Relaxed structures: amorphous As22In17S37Se24

A learned potential made each cell by melting and quenching, and DFT then relaxed it at 0 K.

A cell of the glass, with its volume free (As21In17S36Se23), relaxed in r2SCAN+rVV10:
97
Lattice="13.7013 0 0 0 13.7013 0 0 0 13.7013" pbc="T T T"
Se 3.841 13.62 0.024
S 3.143 6.592 0.202
In 7.677 9.921 0.174
Se 13.306 7.787 0.525
Se 8.867 7.332 0.568
In 8.964 13.202 0.622
S 11.973 3.52 0.862
Se 1.359 10.976 0.991
As 3.075 4.56 1.192
S 9.671 10.942 1.218
In 3.994 11.365 1.283
Se 5.539 9.34 1.466
As 10.065 2.648 1.65
As 12.378 13.037 1.754
S 0.515 0.706 2.107
As 6.266 2.258 2.15
S 6.797 13.67 2.168
S 4.978 5.029 2.458
S 10.618 0.573 2.565
Se 1.369 5.171 2.752
As 9.809 7.944 2.817
Se 11.592 6.314 2.983
In 13.579 3.069 3.053
S 4.451 1.867 3.421
As 12.934 10.143 3.499
Se 7.807 3.165 3.839
S 3.687 11.783 3.849
Se 8.218 6.686 4.018
Se 1.154 8.911 4.052
As 4.255 3.993 4.322
In 5.929 12.76 4.364
In 1.746 13.266 4.389
S 4.296 8.193 4.532
Se 11.461 2.971 4.568
S 13.24 12.117 4.715
S 1.654 2.03 4.878
In 6.742 8.567 4.907
S 7.595 10.903 4.927
S 11.466 9.35 5.099
As 11.292 5.286 5.188
Se 6.351 3.957 5.517
S 13.406 5.45 5.889
S 10.161 13.079 5.86
In 13.489 7.923 6.052
S 6.563 0.387 6.383
As 4.226 7.797 6.659
S 2.761 6.239 6.946
In 12.035 11.129 6.898
As 1.547 1.931 7.134
S 6.323 7.452 7.216
In 8.166 12.123 7.151
Se 2.276 13.303 7.16
As 10.805 0.846 7.43
S 3.618 2.891 7.494
S 9.582 4.143 7.791
As 9.125 6.399 7.818
S 11.062 7.489 7.797
Se 3.6 9.751 7.9
In 4.674 0.585 7.985
S 0.081 9.528 7.994
S 9.975 10.633 8.462
Se 12.574 13.224 8.456
S 9.138 0.308 9.021
S 6.523 11.537 9.067
In 3.305 4.91 9.161
S 6.67 3.239 9.395
As 5.295 9.174 9.609
S 0.903 4.665 9.811
In 12.494 8.158 9.766
As 8.824 3.893 9.921
As 10.394 12.301 9.928
As 3.247 11.804 10.018
S 4.721 6.823 10.061
As 0.724 2.445 10.186
Se 12.001 2.504 10.209
Se 8.542 6.266 10.181
Se 4.217 0.256 10.49
As 7.98 11.479 10.786
S 1.154 7.835 10.994
Se 1.112 12.129 11.081
S 3.986 3.594 11.417
Se 11.759 6.037 11.355
S 7.994 9.357 11.397
S 4.215 10.25 11.361
S 11.755 9.92 11.485
As 6.106 2.787 11.573
In 4.881 5.854 12.328
As 0.301 6.224 12.414
In 0.441 9.8 12.501
Se 1.11 2.25 12.581
Se 6.929 12.531 12.619
In 12.13 1.831 12.682
Se 7.109 4.633 12.833
In 10.982 7.996 12.955
S 12.113 13.083 13.219
S 9.355 1.812 13.32
As 1.494 13.326 13.366

A cell of the glass, with its volume free (As23In17S38Se25), relaxed in r2SCAN+rVV10:
103
Lattice="13.9704 0 0 0 13.9704 0 0 0 13.9704" pbc="T T T"
S 0.804 12.67 0.15
S 9.819 7.162 0.204
Se 13.17 8.593 0.178
Se 5.101 3.397 0.325
As 4.731 9.31 0.437
As 1.779 1.731 0.466
S 2.885 7.995 0.482
S 1.769 3.983 0.748
Se 12.485 4.978 0.843
In 1.249 10.176 0.796
S 3.676 11.24 0.822
Se 11.335 12.257 0.761
As 10.229 4.081 0.864
As 5.45 1.099 1.125
S 10.41 1.992 1.55
S 13.876 1.538 1.713
Se 7.009 7.865 2.101
Se 3.282 0.815 2.238
As 0.089 3.756 2.25
Se 6.398 12.367 2.504
As 5.598 4.11 2.593
As 9.177 7.15 2.684
In 13.074 8.209 2.73
S 10.417 9.083 2.79
Se 6.664 1.975 3.018
Se 9.45 4.787 3.052
S 1.188 6.593 3.074
S 0.649 10.228 3.283
As 8.606 11.856 3.313
Se 3.524 3.694 3.836
S 4.609 9.213 4.047
S 9.337 13.85 4.195
In 2.217 8.548 4.305
S 12.11 6.846 4.567
In 5.083 11.673 4.621
Se 2.664 12.879 4.943
S 12.398 3.073 5.11
As 0.116 5.989 5.129
S 8.769 7.178 5.072
As 3.712 5.666 5.22
S 7.965 10.733 5.161
As 0.311 1.943 5.364
Se 13.18 13.744 5.442
In 6.419 8.039 5.478
In 10.125 9.313 5.453
S 5.866 5.574 5.721
S 12.093 10.82 5.661
As 7.974 0.168 6.012
S 8.746 2.299 6.288
S 0.891 7.845 6.337
In 11.128 1.257 6.375
S 5.18 1.707 6.401
S 1.693 11.455 6.613
S 2.671 4.668 7.008
S 5.455 12.321 6.984
As 3.95 0 7.055
S 9.601 13.08 7.31
As 3.833 8.627 7.517
S 12.987 5.404 7.644
S 0.875 1.887 7.687
S 5.996 9.044 7.739
As 12.655 10.075 7.709
S 9.573 5.153 7.917
In 0.237 13.408 8.002
In 4.555 3.409 8.109
Se 10.512 8.964 8.133
Se 2.8 10.741 8.353
As 7.707 6.266 8.59
In 1.228 6.388 8.597
S 11.365 1.725 8.865
In 9.028 2.849 8.958
In 13.202 3.407 9.153
Se 12.409 11.996 9.174
In 11.324 6.617 9.288
S 7.456 0.771 9.408
S 3.435 7.471 9.392
Se 7.399 11.389 9.539
Se 6.543 4.384 9.554
As 9.069 13.085 9.596
As 3.918 0.183 9.933
S 1.76 13.497 10.233
S 3.872 2.368 10.283
Se 13.577 7.779 10.335
Se 1.323 4.382 10.571
Se 8.748 7.033 10.678
In 8.76 9.702 10.881
Se 11.769 4.715 11.223
S 11.09 9.98 11.455
As 7.191 1.394 11.721
Se 9.061 2.959 11.764
As 13.807 5.856 11.846
S 1.535 10.03 11.767
As 2.777 8.187 11.952
Se 4.971 9.162 11.967
S 4.66 13.535 11.988
Se 12.619 0.608 12.055
In 2.674 12.164 12.406
As 12.86 12.338 12.846
Se 8.221 13.529 12.827
In 10.366 0.977 13.232
S 7.958 9.895 13.391
As 7.669 7.678 13.671
In 10.689 9.798 13.895

A cell of the glass, with its volume free (As21In17S36Se23), relaxed in r2SCAN+rVV10:
97
Lattice="13.6647 0 0 0 13.6647 0 0 0 13.6647" pbc="T T T"
Se 11.778 4.036 0.095
S 11.418 8.971 0.107
S 3.296 2.422 0.324
As 9.361 3.733 0.486
S 2.376 10.657 0.682
S 0.936 7.564 0.789
As 5.944 8.25 0.914
Se 5.434 12.917 0.944
As 10.185 10.702 1.023
S 1.035 0.557 1.544
S 8.608 0.161 1.637
S 6.285 2.73 1.683
S 6.448 6.25 1.815
S 8.696 9.297 2.062
In 12.594 8.08 2.18
In 3.102 12.802 2.169
S 11.633 1.202 2.254
As 2.074 9.122 2.342
As 13.025 12.993 2.483
As 6.578 0.601 2.562
S 0.89 4.071 2.618
In 9.025 6.591 2.578
S 9.326 3.866 2.742
In 11.947 4.113 3.014
S 0.184 9.813 3.378
As 9.757 0.772 3.499
As 2.085 5.81 3.601
S 11.422 6.547 3.626
S 3.862 4.567 3.674
As 5.027 9.874 3.834
S 3.635 1.062 3.909
S 3.146 11.06 4.087
S 10.171 12.28 4.074
In 1.1 2.008 4.181
In 5.734 6.213 4.357
In 8.567 9.62 4.634
Se 0.147 13.212 4.706
S 8.094 7.11 4.881
Se 6.55 11.138 5.174
Se 12.28 2.831 5.304
S 6.554 3.895 5.324
Se 4.235 8.117 5.302
Se 10.912 9.749 5.709
S 1.204 5.61 5.786
As 3.238 0.122 5.931
As 10.708 12.073 6.303
S 8.798 1.933 6.721
Se 2.17 2.238 6.666
S 5.25 0.511 6.909
In 4.719 3.076 6.908
Se 0.386 9.148 6.987
As 1.491 11.278 7.02
As 8.015 3.986 7.137
In 12.771 4.579 7.179
Se 11.122 6.646 7.176
S 8.705 11.957 7.331
As 2.29 6.8 7.418
S 4.201 5.456 7.803
Se 8.407 8.022 8.133
As 6.172 8.926 8.363
Se 0.103 12.654 8.449
Se 3.466 11.091 8.517
In 8.452 0.43 8.652
S 6.598 3.357 8.808
As 10.077 5.504 9.033
Se 0.781 5.764 9.01
Se 11.412 3.596 9.23
In 12.958 8.163 9.169
S 11.037 10.134 9.333
In 4.615 13.489 9.429
S 3.543 2.182 9.8
Se 10.933 0.411 9.98
Se 4.86 7.656 10.031
S 6.764 10.419 9.957
In 4.528 4.52 10.198
As 9.397 8.831 10.222
In 1.37 11.571 10.42
Se 6.911 0.074 10.631
Se 11.064 7.035 10.782
S 1.064 9.095 10.859
S 0.055 2.315 11.221
In 10.99 11.764 11.27
As 5.567 9.321 11.616
S 2.6 5.285 11.679
Se 3.255 12.759 11.785
S 10.417 1.431 11.884
In 2.308 1.537 11.888
S 5.789 4.48 12.524
Se 13.178 12.211 12.549
S 7.266 8.19 12.702
Se 8.913 11.342 12.746
As 12.472 1.722 12.918
In 0.245 9.708 13.14
As 5.422 2.197 13.332
S 4.067 7.647 13.442
As 3.839 5.327 13.514
Se 9.433 6.074 13.641

A cell of the glass, with its volume free (As23In17S38Se25), relaxed in r2SCAN+rVV10:
103
Lattice="13.9349 0 0 0 13.9349 0 0 0 13.9349" pbc="T T T"
S 11.867 5.748 0.12
S 5.011 3.854 0.317
S 1.412 4.703 0.265
Se 3.343 10.723 0.346
In 8.517 3.289 0.388
S 6.364 13.115 0.426
As 12.689 13.783 0.442
S 4.174 2.069 0.643
As 12.032 3.578 0.71
Se 13.715 11.543 0.706
Se 0.478 1.231 1.513
As 7.439 6.176 1.943
S 7.629 1.807 2.229
Se 8.335 8.405 2.186
Se 9.36 4.859 2.669
As 3.759 5.686 2.95
Se 11.807 9.367 2.9
As 3.898 12.708 2.873
As 10.53 0.709 2.959
S 9.372 12.655 3.097
As 13.906 6.325 3.341
S 1.992 11.648 3.608
Se 5.545 11.16 3.726
S 5.044 4.11 3.927
As 10.015 8.073 3.879
As 8.109 3.093 3.992
Se 4.287 7.778 4.039
Se 1.774 4.874 4.13
S 12.314 4.965 4.187
Se 12.417 13.711 4.207
In 11.236 11.344 4.522
Se 3.662 0.491 4.631
In 7.312 12.813 4.567
As 1.401 13.583 4.602
S 9.995 1.983 4.757
S 0.138 7.917 4.918
S 9.016 9.765 5.099
S 6.536 1.089 5.424
Se 7.379 6.971 5.82
In 2.382 7.382 5.782
In 5.568 5.094 6.13
S 0.728 2.238 6.274
In 13.193 4.291 6.368
As 3.704 10.545 6.748
Se 0.786 12.697 6.731
S 11.823 10.637 6.867
Se 8.422 12.429 6.975
As 9.061 5.911 7.059
S 10.715 7.405 7.113
As 8.014 1.027 7.182
As 9.913 9.564 7.247
S 5.596 9.332 7.33
S 3.527 5.786 7.377
As 13.588 0.774 7.589
S 7.077 3.594 7.569
Se 3.79 2.285 7.693
Se 2.085 9.127 7.913
S 0.283 5.953 7.973
S 11.452 3.972 8.215
Se 3.979 12.385 8.243
In 6.387 11.525 8.42
S 6.606 0.632 8.935
In 4.138 7.708 8.975
As 5.611 2.776 9.12
As 2.07 3.037 9.297
As 12.779 5.227 9.422
Se 1.065 0.82 9.57
S 10.243 0.753 9.642
As 8.108 6.115 9.555
Se 5.767 5.814 10.078
S 12.191 7.068 10.524
S 8.728 8.005 10.49
S 11.446 10.753 10.61
S 7.436 11.7 10.704
Se 9.245 4.452 10.809
S 2.249 6.683 10.935
S 13.495 3.946 11.03
S 4.771 9.346 10.985
In 8.324 0.173 11.064
S 3.217 2.834 11.206
In 11.423 13.194 11.165
Se 1.328 10.899 11.263
Se 4.234 13.54 11.461
Se 6.991 2.221 12.225
As 6.197 7.942 12.232
In 9.274 10.579 12.227
S 13.418 0.23 12.29
In 10.137 6.55 12.251
In 13.907 6.105 12.43
In 3.448 5.015 12.525
In 2.619 8.726 12.492
In 12.929 9.932 12.524
In 5.425 11.43 12.62
S 9.67 12.961 13.036
As 5.395 0.709 13.211
S 10.636 2.553 13.224
As 1.762 12.242 13.226
S 7.04 9.683 13.53
As 0.327 2.811 13.571
Se 10.694 8.857 13.606
S 7.907 5.74 13.662
S 0.457 8.224 13.733
Se 4.511 7.23 13.881

A cell of the glass, with its volume free (As21In17S36Se23), relaxed in r2SCAN+rVV10:
97
Lattice="13.6702 0 0 0 13.6702 0 0 0 13.6702" pbc="T T T"
In 10.406 2.989 0.191
S 4.942 2.781 0.321
Se 5.048 6.688 0.605
As 3.517 11.264 0.645
As 9.396 6.591 0.747
Se 1.434 5.142 0.896
As 3.479 1.344 1.194
Se 12.391 1.312 1.237
Se 8.188 2.056 1.251
Se 8.382 13.362 1.314
Se 11.485 5.126 1.368
S 1.926 8.683 1.523
S 12.485 10.784 1.53
In 10.991 12.802 1.702
In 3.986 4.616 1.841
S 5.39 10.681 1.812
S 9.172 10.164 2.029
As 11.165 9.153 2.193
Se 2.333 12.513 2.521
As 1.084 6.848 2.629
In 4.341 8.474 2.693
S 5.69 0.648 3.195
Se 2.683 2.599 3.281
Se 6.103 4.117 3.4
As 10.865 4.193 3.605
S 3.029 6.385 3.749
S 6.581 7.686 3.706
As 1.479 10.595 3.875
In 8.16 13.475 3.963
S 9.186 5.559 4.1
In 4.742 12.084 4.057
S 10.642 12.589 4.291
As 4.851 2.387 4.431
In 8.264 9.523 4.384
S 12.49 5.357 4.735
Se 11.009 9.243 4.727
S 3.46 9.982 4.79
Se 12.801 1.678 4.907
S 7.053 11.579 5.127
Se 8.926 1.945 5.16
S 0.451 8.1 5.538
Se 0.699 12.161 5.595
As 10.885 0.596 5.82
As 6.427 6.66 5.795
In 10.521 6.826 5.796
In 2.426 6.835 6.32
Se 3.956 0.149 6.363
In 12.639 3.641 6.632
In 13.048 10.102 6.584
S 2.418 4.342 6.73
Se 8.181 8.099 6.723
S 4.77 7.733 6.87
S 10.966 11.335 7.475
As 6.013 0.659 7.573
S 5.899 3.035 7.746
S 10.34 3.543 7.671
In 2.005 13.069 8.024
S 0.955 3.909 8.108
Se 11.632 6.847 8.181
S 6.433 11.21 8.166
S 3.219 10.993 8.832
Se 13.326 0.154 8.874
S 2.094 7.508 8.918
S 13.423 9.978 9.1
Se 8.061 5.657 9.214
As 10.537 5.062 9.289
S 9.439 0.017 9.374
As 3.941 5.985 9.448
In 8.587 11.298 9.433
As 12.046 11.793 9.411
As 7.094 3.376 9.628
S 3.13 1.028 9.814
As 5.289 0.419 9.954
S 9.502 9.047 10.038
As 5.159 11.555 9.965
As 0.697 6.349 10.303
Se 5.242 7.956 10.277
In 1.741 10.026 10.725
S 5.496 4.305 10.958
S 2.609 5.26 11.167
Se 11.456 2.63 11.523
As 9.009 0.152 11.571
In 7.021 6.253 11.753
S 7.764 11.969 11.786
S 0.522 7.953 11.902
Se 4.03 9.104 11.93
In 2.363 13.661 12.001
As 9.625 9.373 12.231
S 0.894 11.74 12.296
As 12.585 0.74 12.48
S 10.956 12.797 12.472
Se 10.895 7.297 12.665
In 2.656 7.112 13.178
Se 7.594 8.407 13.157
S 4.507 12.899 13.172
S 1.828 1.977 13.419
S 8.374 4.831 13.418

A cell of the glass, with its volume free (As23In17S38Se25), relaxed in r2SCAN+rVV10:
103
Lattice="14.112 0 0 0 14.112 0 0 0 14.112" pbc="T T T"
Se 8.608 2.108 0.207
S 8.668 7.47 0.37
As 11.987 11.214 0.388
Se 1.142 0.936 0.612
In 4.604 5.821 0.703
S 2.447 7.069 0.939
S 7.927 11.604 1.219
S 5.018 13.798 1.194
Se 4.67 3.327 1.399
As 12.592 8.103 1.396
Se 11.229 13.165 1.433
In 2.288 9.601 1.631
S 10.946 9.486 1.707
Se 11.652 5.988 1.791
Se 0.679 11.764 2.054
As 8.093 6.106 2.19
S 4.545 10.34 2.507
Se 5.93 6.897 2.671
In 6.872 13.191 2.806
As 1.372 1.647 2.87
S 0.409 5.22 3.066
S 13.347 1.39 3.268
Se 8.374 1.016 3.697
S 1.096 8.64 3.73
As 7.768 9.357 3.708
As 2.43 5.32 4.002
Se 9.137 7.367 3.967
S 2.73 7.653 4.337
As 1.321 12.013 4.277
Se 2.471 14.108 4.295
As 6.286 3.845 4.673
As 4.293 10.366 4.706
S 4.873 2.086 4.764
S 9.149 10.735 4.771
As 13.672 4.312 5.06
Se 5.619 12.444 5.07
As 9.774 13.905 5.213
S 13.488 12.195 5.418
S 12.181 6.027 5.539
In 13.167 0.558 5.626
Se 6.161 8.938 5.552
S 5.132 5.468 5.836
S 1.525 4.857 6.027
Se 10.897 1.653 6.211
In 6.132 0.824 6.53
As 10.328 5.057 6.507
As 0.186 7.97 6.649
In 7.535 11.14 6.705
Se 7.434 3.293 6.79
Se 12.162 9.266 6.831
S 0.712 1.552 7.217
S 1.635 9.557 7.249
Se 8.363 13.668 7.215
S 9.248 6.881 7.455
As 5.146 3.965 7.586
Se 13.511 3.247 7.801
In 13.919 11.109 8.013
S 1.974 12.697 8.504
S 0.048 6.753 8.573
S 5.535 10.962 8.611
S 10.92 4.505 8.674
S 12.374 13.06 8.71
Se 8.933 10.179 8.765
Se 5.258 0.984 8.935
S 2.576 3.221 9.083
In 12.244 8.148 9.189
S 5.786 5.134 9.34
As 9.276 5.809 9.446
In 0.369 0.189 9.535
In 4.217 12.88 9.631
As 0.625 3.908 9.884
As 7.081 10.487 10.218
S 6.807 8.211 10.283
S 13.382 10.01 10.387
As 10.803 1.799 10.476
S 8.5 2.071 10.493
Se 3.225 7.952 10.644
S 10.355 7.631 10.734
In 4.096 4.162 10.886
S 14.089 2.097 11.06
In 12.053 12.114 11.071
As 1.69 11.088 11.548
As 5.246 7.947 11.83
S 4.476 1.885 12.002
S 10.952 3.584 11.956
S 11.119 0.245 12.05
Se 0.263 12.939 12.138
Se 7.214 13.457 12.092
As 8.71 3.482 12.234
Se 13.449 6.151 12.234
Se 3.649 12.478 12.165
S 2.25 4.704 12.482
S 5.788 5.927 12.571
As 11.775 7.743 12.636
In 1.629 7.354 12.68
S 10.445 11.028 12.781
S 1.167 9.813 13.385
In 5.92 11.892 13.728
In 9.297 13.341 13.725
In 6.153 1.377 13.8
In 2.83 2.623 13.777
Se 5.515 9.207 13.791
As 10.311 6.104 13.883
